Relaxed surfaces of BaW6Te6 (P-6)

Miller indices refer to the conventional cell with roughly a = 9.4 Å, c = 4.6 Å. A slab's termination, or an adsorbate's site, needn't be the most stable one. Unless it was free, the lattice is the bulk crystal's, which may come from another functional.

A (10-10) slab (2 Ba, 12 Te and 12 W atoms), relaxed in r2SCAN+rVV10 with the first 9 atoms held:
26
Lattice="4.555 0 0 0 9.5244 0 0 0 30.2444" pbc="T T F"
W 0 0.972 12.196
W 2.277 9.003 12.444
Te 2.277 2.14 13.524
Te 0 8.327 14.096
Te 2.277 5.869 16.148
Ba 2.277 0 16.509
Te 0 2.688 16.679
W 0 5.303 17.824
W 2.277 3.781 18.091
Te 2.277 1.215 7.902
Te 0 7.45 8.378
Ba 2.277 4.79 8.626
W 0 0.559 9.584
W 2.277 8.554 9.834
Te 0 3.286 10.579
W 2.277 1.528 10.749
W 0 8.019 11.255
Te 2.277 6.281 11.663
Te 0 8.034 18.725
W 2.277 6.266 18.989
W 0 3.254 19.515
Te 2.277 1.514 19.834
W 0 5.739 20.442
W 2.277 4.237 20.695
Te 2.277 6.869 21.751
Te 0 3.628 22.317

A (11-20) slab (3 Ba, 18 Te and 18 W atoms), relaxed in r2SCAN+rVV10 with the first 21 atoms held:
39
Lattice="4.555 0 0 0 16.4968 0 0 0 31.8425" pbc="T T F"
Te 0 11.334 12.368
W 0 8.498 12.683
Te 0 15.991 12.662
Te 0 5.669 13.245
Te 2.277 2.514 13.793
Te 2.277 8.845 14.418
W 2.277 16.231 14.431
Te 2.277 13.386 14.826
W 0 1.185 14.961
W 0 15.062 15.392
Ba 2.277 5.499 15.933
W 2.277 1.434 16.454
W 2.277 15.329 16.914
Te 0 3.086 17.13
W 0 0.249 17.446
Te 0 7.742 17.424
Te 0 13.917 18.007
Te 2.277 10.762 18.555
Te 2.277 0.596 19.18
W 2.277 7.983 19.193
Te 2.277 5.138 19.588
Te 0 7.773 7.94
Te 2.277 10.881 9.087
W 2.277 8.028 9.656
Te 2.277 5.215 10.017
W 0 9.466 10.2
W 0 6.843 10.612
Ba 2.277 13.609 11.403
W 2.277 9.699 11.702
W 2.277 7.085 12.136
W 0 9.435 19.734
W 0 6.815 20.167
Ba 2.277 13.58 20.451
W 2.277 9.691 21.232
W 2.277 7.078 21.68
Te 0 11.392 21.925
W 0 8.5 22.218
Te 0 5.737 22.782
Te 2.277 8.813 23.921

A (51-60) slab (7 Ba, 42 Te and 42 W atoms), relaxed in r2SCAN+rVV10 with the first 56 atoms held:
91
Lattice="4.555 0 0 0 53.0298 0 0 0 30.4509" pbc="T T F"
W 0 7.875 12.293
W 2.277 10.934 12.253
Te 0 12.718 12.29
Te 2.277 29.803 12.344
Te 2.277 6.108 12.366
W 0 19.574 12.43
Te 0 26.578 12.374
W 2.277 18.029 12.457
Ba 2.277 33.357 13.269
Te 2.277 1.723 13.617
W 2.277 8.671 13.617
W 0 10.184 13.604
W 2.277 20.342 13.734
Te 0 51.367 13.662
Te 2.277 15.517 13.847
W 0 17.284 13.774
Te 0 22.127 13.772
Te 2.277 39.212 13.826
W 2.277 27.438 13.938
W 0 28.983 13.912
Te 0 35.987 13.855
Ba 2.277 42.766 14.751
Te 0 7.746 15.144
Te 2.277 11.131 15.098
W 2.277 18.079 15.098
W 0 19.593 15.085
W 2.277 29.751 15.216
Te 2.277 24.925 15.329
W 0 26.693 15.255
Te 0 31.535 15.253
Te 0 45.395 15.337
Te 2.277 48.62 15.307
W 2.277 36.846 15.42
W 0 38.391 15.393
Ba 2.277 52.174 16.232
Te 0 17.155 16.625
Te 2.277 20.54 16.579
W 2.277 27.488 16.58
W 0 29.001 16.567
W 0 36.101 16.737
W 2.277 39.159 16.697
Te 0 40.944 16.735
Te 0 1.774 16.818
Te 2.277 4.999 16.789
Te 2.277 34.334 16.81
W 2.277 46.255 16.901
W 0 47.8 16.874
Ba 2.277 8.553 17.714
W 0 38.41 18.048
Te 0 26.563 18.107
Te 2.277 29.948 18.061
W 2.277 36.896 18.061
W 0 45.51 18.218
W 2.277 48.568 18.179
Te 0 50.352 18.216
Te 2.277 43.742 18.291
Te 2.277 1.758 7.929
Te 0 51.485 7.939
Ba 2.277 5.068 9.122
Te 0 7.742 9.353
Te 2.277 11.068 9.389
W 0 0.83 9.475
W 2.277 52.317 9.461
Ba 2.277 14.523 10.622
W 2.277 1.568 10.798
Te 0 17.172 10.824
Te 2.277 49.806 10.779
W 0 51.536 10.77
Te 0 3.352 10.926
Te 2.277 20.475 10.866
W 2.277 8.616 10.955
W 0 10.16 10.951
W 0 0.772 12.132
Ba 2.277 23.922 12.099
W 2.277 52.294 12.114
W 2.277 2.668 18.404
W 0 4.208 18.368
Te 2.277 39.327 19.518
W 2.277 46.3 19.544
W 0 47.819 19.531
Te 0 36.031 19.561
W 0 1.933 19.729
W 2.277 5.005 19.666
Te 0 6.856 19.682
Te 2.277 0.17 19.781
W 2.277 2.733 21.043
W 0 4.254 21.024
Te 0 45.436 21.044
Te 2.277 48.728 21
Te 2.277 5.173 22.489
Te 0 1.888 22.555

A (21-30) slab (4 Ba, 24 Te and 24 W atoms), relaxed in r2SCAN+rVV10 with the first 29 atoms held:
52
Lattice="4.555 0 0 0 25.1993 0 0 0 31.3451" pbc="T T F"
W 2.277 8.038 12.2
W 0 9.53 12.455
W 2.277 17.455 12.709
W 0 18.98 12.955
Ba 2.277 23.399 13.095
Te 0 6.859 13.54
Te 2.277 14.736 13.634
W 0 16.489 13.874
Te 0 0.685 14.135
Te 2.277 10.199 14.092
W 2.277 19.506 14.374
Te 2.277 3.864 14.675
Te 0 21.256 14.726
W 2.277 17.038 15.318
W 0 18.53 15.572
W 2.277 1.255 15.827
W 0 2.78 16.073
Ba 2.277 7.2 16.212
Te 0 15.858 16.658
Te 2.277 23.736 16.752
W 0 0.289 16.992
Te 2.277 19.199 17.21
Te 0 9.685 17.253
W 2.277 3.306 17.492
Te 0 5.056 17.844
Te 2.277 12.864 17.792
W 2.277 0.838 18.436
W 0 2.33 18.69
W 2.277 10.255 18.944
Te 0 7.959 7.94
Te 2.277 11.22 8.494
W 2.277 8.519 9.583
W 0 10.037 9.855
Ba 2.277 14.276 10.251
Te 2.277 5.819 10.451
W 0 7.524 10.735
Te 0 16.878 10.967
W 2.277 10.537 11.286
Te 2.277 20.139 11.563
Te 0 12.277 11.72
Ba 2.277 15.969 19.132
W 0 11.784 19.202
Te 0 24.916 19.762
Te 2.277 7.549 19.852
W 0 9.292 20.121
Te 2.277 2.969 20.298
W 2.277 12.317 20.625
Te 0 14.121 20.988
W 2.277 9.834 21.557
W 0 11.331 21.819
Te 0 8.724 22.888
Te 2.277 11.961 23.43

A (12-30) slab (4 Ba, 24 Te and 24 W atoms), relaxed in r2SCAN+rVV10 with the first 33 atoms held:
52
Lattice="4.555 0 0 0 25.1993 0 0 0 31.7618" pbc="T T F"
Ba 2.277 12.6 12.247
Te 2.277 1.073 12.699
W 0 7.159 12.74
Te 2.277 20.554 12.65
Te 0 4.275 12.756
W 2.277 23.422 12.8
Te 0 10.004 12.966
W 0 22.093 13.523
W 0 24.747 13.595
Te 0 14.521 14.135
Te 2.277 7.172 14.509
W 2.277 22.067 15.068
W 2.277 24.709 15.108
Ba 2.277 3.6 15.364
Te 2.277 11.555 15.768
Te 2.277 17.273 15.816
W 2.277 14.423 15.917
Te 0 20.474 15.874
W 0 23.358 15.858
Te 0 1.004 16.084
W 0 13.093 16.641
W 0 15.747 16.712
Te 0 5.521 17.253
Te 2.277 23.371 17.627
W 2.277 13.067 18.185
W 2.277 15.709 18.225
Ba 2.277 19.799 18.482
Te 2.277 2.555 18.885
Te 2.277 8.273 18.934
W 2.277 5.423 19.035
Te 0 11.475 18.992
W 0 14.358 18.975
Te 0 17.203 19.201
Te 0 7.348 7.945
Te 2.277 4.445 9.503
W 2.277 7.271 9.678
Te 2.277 10.192 9.654
W 0 5.928 10.392
W 0 8.582 10.485
Te 0 23.472 11.068
W 2.277 5.879 11.935
W 2.277 8.529 12.003
W 0 4.089 19.77
W 0 6.744 19.842
Te 2.277 14.297 20.778
W 2.277 4.06 21.304
Ba 2.277 10.651 21.321
W 2.277 6.712 21.361
Te 0 2.534 22.133
W 0 5.354 22.104
Te 0 8.248 22.372
Te 2.277 5.339 23.836
